Relaxed point defects in Rb2Li3InO4 (Ibam)

Each is one defect in a periodic cell, named by the atoms that it adds and removes. Nearby atoms may have rearranged, and its site needn't be the most stable one. Unless it was free, the lattice is the bulk crystal's, which may come from another functional.

One interstitial H atom (HIn6Li18O24Rb12, charge +1), loosely relaxed in r2SCAN:
61
Lattice="0 10.0735 0 7.6501 5.0368 -5.7664 -7.6501 5.0368 -5.7664" pbc="T T T"
O 1.309 11.293 -9.867
O -1.26 13.86 -9.659
O -1.338 8.767 -9.617
O 1.235 16.383 -9.598
Li 2.555 7.646 -8.655
In -0.04 10.022 -8.68
Li 2.595 9.991 -8.664
Li -2.575 10.068 -8.685
Li -2.606 12.476 -8.678
Li 2.582 12.503 -8.712
In -2.547 15.114 -8.656
Li 0.003 15.113 -8.69
In 2.556 15.099 -8.681
Li -0.035 17.472 -8.672
Li -2.589 7.685 -8.626
Li -0.127 12.778 -8.625
O 3.716 11.333 -7.774
O -1.247 11.388 -7.794
O 1.253 13.755 -7.797
O -3.774 8.837 -7.661
O 1.32 8.852 -7.749
O -3.809 13.776 -7.714
O -1.239 16.373 -7.678
O 3.817 16.384 -7.688
Rb 1.174 6.366 -5.773
Rb -3.771 6.528 -5.813
Rb 6.028 6.497 -5.793
Rb 3.586 8.844 -5.754
Rb -6.602 8.888 -5.809
Rb -3.491 11.318 -5.774
Rb 6.517 11.506 -5.781
Rb -6.023 13.547 -5.797
Rb 3.988 13.737 -5.771
Rb -1.119 13.803 -5.755
Rb -1.24 8.747 -5.677
Rb 1.414 11.487 -5.699
H -6.425 6.176 -5.062
O -1.246 6.322 -3.857
O 3.824 6.299 -3.868
O -3.777 8.801 -3.869
O -3.837 3.727 -3.837
O 1.227 3.703 -3.762
O 1.292 8.851 -3.763
O -1.25 11.363 -3.738
O 3.736 11.358 -3.738
Li -0.093 2.676 -2.861
In -2.55 5.049 -2.9
In 2.541 5.019 -2.875
Li -0.01 5.056 -2.868
Li -0.009 7.448 -2.878
Li -2.549 7.688 -2.905
Li 2.546 7.664 -2.904
Li -2.533 10.066 -2.872
Li -2.585 12.478 -2.877
Li 2.57 10.034 -2.787
Li 2.5 12.448 -2.754
In 0.027 10.1 -2.7
O -1.279 3.796 -1.894
O 1.232 6.306 -1.941
O -1.337 8.777 -1.917
O 1.311 11.294 -1.594

One interstitial H atom (HIn6Li18O24Rb12, charge -1), loosely relaxed in r2SCAN:
61
Lattice="0 10.0735 0 7.6501 5.0368 -5.7664 -7.6501 5.0368 -5.7664" pbc="T T T"
O -1.23 8.822 -9.631
O 1.295 11.346 -9.643
O -1.213 13.882 -9.602
O 1.292 16.372 -9.552
Li 2.571 7.677 -8.697
Li -2.564 7.753 -8.68
Li 2.557 10.083 -8.676
Li 2.543 12.489 -8.697
Li 0.033 12.726 -8.731
Li 0.022 15.094 -8.67
In -2.556 15.154 -8.703
Li -0.004 17.533 -8.715
In 0.003 10.107 -8.6
Li -2.605 10.22 -8.581
Li -2.451 12.577 -8.496
In 2.558 15.119 -8.419
O -3.853 8.895 -7.882
O 3.918 16.46 -7.75
O 1.344 8.815 -7.731
O 3.767 11.349 -7.732
O 1.196 13.783 -7.747
O -1.291 16.47 -7.745
O -1.244 11.38 -7.593
O -3.818 13.944 -7.598
Rb -6.216 8.637 -5.893
Rb -3.965 11.525 -5.892
Rb -3.845 6.23 -5.758
Rb 0.696 6.742 -5.832
Rb -1.768 8.998 -5.79
Rb 6.886 11.166 -5.786
Rb 4.422 13.418 -5.83
Rb -6.338 13.938 -5.758
Rb 6.133 6.473 -5.718
Rb 3.565 8.613 -5.749
Rb 1.551 11.56 -5.748
Rb -1.03 13.701 -5.717
H 2.563 5.045 -5.371
O -3.831 3.785 -3.876
O -1.306 6.315 -3.867
O 1.368 8.813 -3.851
O 3.744 11.354 -3.851
O -3.827 8.834 -3.787
O -1.32 11.324 -3.834
O 1.09 3.551 -3.653
O 4.024 6.544 -3.654
In 2.558 5.049 -3.465
Li -2.57 12.481 -2.966
Li 0.032 7.38 -2.914
Li -2.529 7.677 -2.95
Li -2.557 10.111 -2.906
In 0.022 10.052 -2.937
Li 0.074 4.911 -2.809
In -2.538 5.028 -2.832
Li 2.629 7.655 -2.849
Li 2.556 10.082 -2.837
Li 2.483 12.511 -2.848
Li -0.084 2.554 -2.729
O 1.317 6.236 -2.114
O -1.245 8.739 -1.977
O -1.288 3.752 -1.826
O 1.284 11.261 -1.83

One interstitial H atom (HIn6Li18O24Rb12, atomic moments summing to 0.7 μB), loosely relaxed in r2SCAN:
61
Lattice="0 10.0735 0 7.6501 5.0368 -5.7664 -7.6501 5.0368 -5.7664" pbc="T T T"
O 1.726 11.453 -9.901
O -1.224 13.824 -9.637
O 1.212 16.386 -9.589
O -1.493 8.591 -9.515
In -0.074 10.051 -9.012
Li 2.479 7.694 -8.655
Li 2.547 10.06 -8.679
Li -2.582 12.409 -8.651
Li 2.675 12.544 -8.682
In -2.546 15.074 -8.69
Li -0.002 15.098 -8.662
In 2.543 15.12 -8.66
Li -2.694 7.608 -8.562
Li -2.56 9.986 -8.606
Li -0.117 12.733 -8.554
Li -0.096 17.5 -8.627
O 1.222 8.899 -7.808
O -1.251 11.302 -7.741
O 3.754 11.36 -7.676
O -3.801 13.746 -7.722
O 1.261 13.78 -7.745
O 3.797 16.416 -7.675
O -3.863 8.803 -7.611
O -1.25 16.283 -7.626
Rb 5.949 6.623 -5.856
Rb 1.076 6.221 -5.767
Rb -3.63 6.588 -5.801
Rb -6.597 8.846 -5.797
Rb -1.084 8.848 -5.83
Rb 3.421 8.835 -5.772
Rb -3.534 11.194 -5.765
Rb 1.376 11.534 -5.798
Rb 6.576 11.525 -5.756
Rb -5.916 13.573 -5.825
Rb -1.266 13.749 -5.749
Rb 4.044 13.736 -5.742
H -6.233 6.249 -5.037
O 3.817 6.282 -3.862
O -3.827 3.736 -3.808
O 1.199 3.726 -3.807
O -1.255 6.33 -3.832
O 1.279 8.835 -3.767
O -3.739 8.857 -3.826
O 3.717 11.322 -3.737
O -1.269 11.375 -3.739
Li -0.108 2.689 -2.9
In 2.528 5.009 -2.892
In -2.569 5.071 -2.851
Li -0.022 5.066 -2.865
Li 0 7.461 -2.884
Li 2.551 7.647 -2.915
Li -2.499 7.714 -2.919
Li -2.532 10.083 -2.856
Li -2.626 12.492 -2.891
Li 2.566 10.04 -2.776
Li 2.47 12.435 -2.783
In 0.023 10.11 -2.715
O -1.259 3.809 -1.903
O 1.235 6.308 -1.946
O -1.324 8.79 -1.905
O 1.341 11.307 -1.683
